Relaxed structures: Pt(111) on LaInO3(010) (orthorhombic perovskite structure)

The metal film is strained to fit the substrate, and the learned potential PET-MAD placed it. DFT then relaxed the substrate's upper half and the film's two nearest planes, with the rest of the film rigid.

The substrate's slab alone (12 In, 12 La and 36 O atoms), relaxed in r2SCAN+rVV10:
60
Lattice="5.7177 5.9343 0 -11.4354 5.9343 0 0 0 28.1332" pbc="T T F"
O -0.464 2.926 5.5
O -6.182 8.86 5.5
O -0.464 8.86 5.5
In -2.183 3.73 5.789
In 3.535 3.73 5.789
In -2.183 9.665 5.789
O -9.397 4.928 6.156
O -3.679 4.928 6.156
O 2.039 4.928 6.156
La -5.233 3.444 7.538
La 0.484 3.444 7.538
La -5.233 9.379 7.538
O -2.597 2.696 7.614
O -8.315 8.63 7.614
O -2.597 8.63 7.614
O -6.4 5.474 7.747
O -0.682 5.474 7.747
O 5.035 5.474 7.747
La -8.523 6.284 7.884
La -2.805 6.284 7.884
La 2.913 6.284 7.884
O 1.119 1.79 9.297
O -3.978 4.758 9.297
O 1.74 4.758 9.297
O -4.599 7.725 9.297
O 1.119 7.725 9.297
O -3.978 10.692 9.297
In -2.824 2.973 9.82
In -5.722 5.927 9.763
In -0.005 5.928 9.763
In 5.712 5.928 9.762
In -8.544 8.908 9.821
In -2.823 8.907 9.82
O -1.775 1.13 10.169
O -7.492 7.066 10.166
O -1.777 7.062 10.169
O -6.846 4.192 10.471
O -1.129 4.193 10.471
O -6.847 10.126 10.466
La -8.586 5.603 11.731
La -2.865 5.595 11.741
La 2.858 5.594 11.74
O -3.516 3.31 11.78
O 2.197 3.309 11.782
O -3.516 9.249 11.781
O -10.798 6.199 11.928
O -5.078 6.202 11.931
O 0.646 6.203 11.928
La -5.727 8.573 11.947
La -0.019 2.634 11.955
La -0.013 8.569 11.955
O -1.697 0.92 13.387
O -7.429 6.844 13.394
O -1.697 6.862 13.38
In -5.992 5.596 13.792
In -0.263 5.609 13.794
In -5.977 11.54 13.801
O -5.606 3.733 13.972
O 0.066 3.73 13.968
O -5.652 9.658 13.964

The substrate's slab alone (12 In, 12 La and 36 O atoms), relaxed in r2SCAN+rVV10:
60
Lattice="5.7177 5.9343 0 -11.4354 5.9343 0 0 0 28.1332" pbc="T T F"
O -0.464 2.926 5.5
O -6.182 8.86 5.5
O -0.464 8.86 5.5
In -2.183 3.73 5.789
In 3.535 3.73 5.789
In -2.183 9.665 5.789
O -9.397 4.928 6.156
O -3.679 4.928 6.156
O 2.039 4.928 6.156
La -5.233 3.444 7.538
La 0.484 3.444 7.538
La -5.233 9.379 7.538
O -2.597 2.696 7.614
O -8.315 8.63 7.614
O -2.597 8.63 7.614
O -6.4 5.474 7.747
O -0.682 5.474 7.747
O 5.035 5.474 7.747
La -8.523 6.284 7.884
La -2.805 6.284 7.884
La 2.913 6.284 7.884
O 1.119 1.79 9.297
O -3.978 4.758 9.297
O 1.74 4.758 9.297
O -4.599 7.725 9.297
O 1.119 7.725 9.297
O -3.978 10.692 9.297
In -2.867 2.963 9.847
In 2.851 2.963 9.847
In -11.41 5.93 9.758
In -5.692 5.93 9.758
In 0.025 5.93 9.758
In -2.867 8.898 9.847
O -1.74 1.147 10.218
O -7.458 7.081 10.218
O -1.74 7.081 10.218
O -6.874 4.205 10.393
O -1.156 4.205 10.393
O -6.874 10.14 10.393
O -3.585 3.338 11.81
O 2.133 3.338 11.81
O -3.585 9.272 11.81
La -0.099 2.653 11.878
La -8.418 5.516 11.857
La -2.701 5.516 11.858
La 3.017 5.516 11.858
O -10.634 6.229 11.916
O -4.916 6.229 11.916
O 0.802 6.229 11.916
La -5.816 8.587 11.878
La -0.099 8.587 11.878
O -1.562 1.124 13.329
O -7.28 7.058 13.329
O -1.562 7.058 13.329
O -6.553 3.986 13.608
O -0.835 3.986 13.608
O -6.553 9.921 13.608
In -5.827 5.784 13.747
In -0.109 5.784 13.747
In -5.827 11.718 13.747

The strained film alone (60 Pt atoms), relaxed in r2SCAN+rVV10:
60
Lattice="5.7177 5.9343 0 -11.4354 5.9343 0 0 0 28.1332" pbc="T T F"
Pt -0.774 2.471 16.106
Pt -3.442 3.262 16.106
Pt -6.111 4.053 16.106
Pt 1.132 4.449 16.106
Pt -8.779 4.845 16.106
Pt -1.536 5.24 16.106
Pt -4.205 6.032 16.106
Pt 3.038 6.427 16.106
Pt -6.873 6.823 16.106
Pt 0.369 7.218 16.106
Pt -9.541 7.614 16.106
Pt -2.299 8.01 16.106
Pt -4.967 8.801 16.106
Pt -7.635 9.592 16.106
Pt -5.729 11.57 16.106
Pt 0.305 1.301 18.354
Pt -2.364 2.092 18.354
Pt -5.032 2.883 18.354
Pt 2.211 3.279 18.354
Pt -0.458 4.07 18.354
Pt -3.126 4.862 18.354
Pt 4.117 5.257 18.354
Pt -5.794 5.653 18.354
Pt 1.448 6.048 18.354
Pt -8.462 6.444 18.354
Pt -1.22 6.84 18.354
Pt -3.888 7.631 18.354
Pt -6.556 8.422 18.354
Pt -1.982 9.609 18.354
Pt -4.651 10.4 18.354
Pt -1.259 0.906 20.567
Pt 0.647 2.884 20.567
Pt -2.022 3.675 20.567
Pt -4.69 4.466 20.567
Pt 2.553 4.862 20.567
Pt -7.358 5.257 20.567
Pt -0.116 5.653 20.567
Pt -10.026 6.049 20.567
Pt -2.784 6.444 20.567
Pt -5.452 7.236 20.567
Pt 1.79 7.631 20.567
Pt -8.12 8.027 20.567
Pt -0.878 8.422 20.567
Pt -3.546 9.214 20.567
Pt -6.215 10.005 20.567
Pt -0.878 2.488 22.833
Pt -3.546 3.279 22.833
Pt -6.215 4.071 22.833
Pt 1.028 4.466 22.833
Pt -8.883 4.862 22.833
Pt -1.641 5.257 22.833
Pt -4.309 6.049 22.833
Pt 2.934 6.444 22.833
Pt -6.977 6.84 22.833
Pt 0.265 7.235 22.833
Pt -9.645 7.631 22.833
Pt -2.403 8.027 22.833
Pt -5.071 8.818 22.833
Pt -7.739 9.609 22.833
Pt -5.833 11.587 22.833
